Relaxed crystal structures

Er2CdS4 (Fd-3m), relaxed in r2SCAN:
{"group": "Fd-3m", "origin": 2, "cell": {"a": 11.148}, "sites": [["Cd", "8a", 0.125, 0.125, 0.125], ["Er", "16d", 0.5, 0.5, 0.5], ["S", "32e", 0.2575, 0.2575, 0.2575]]}
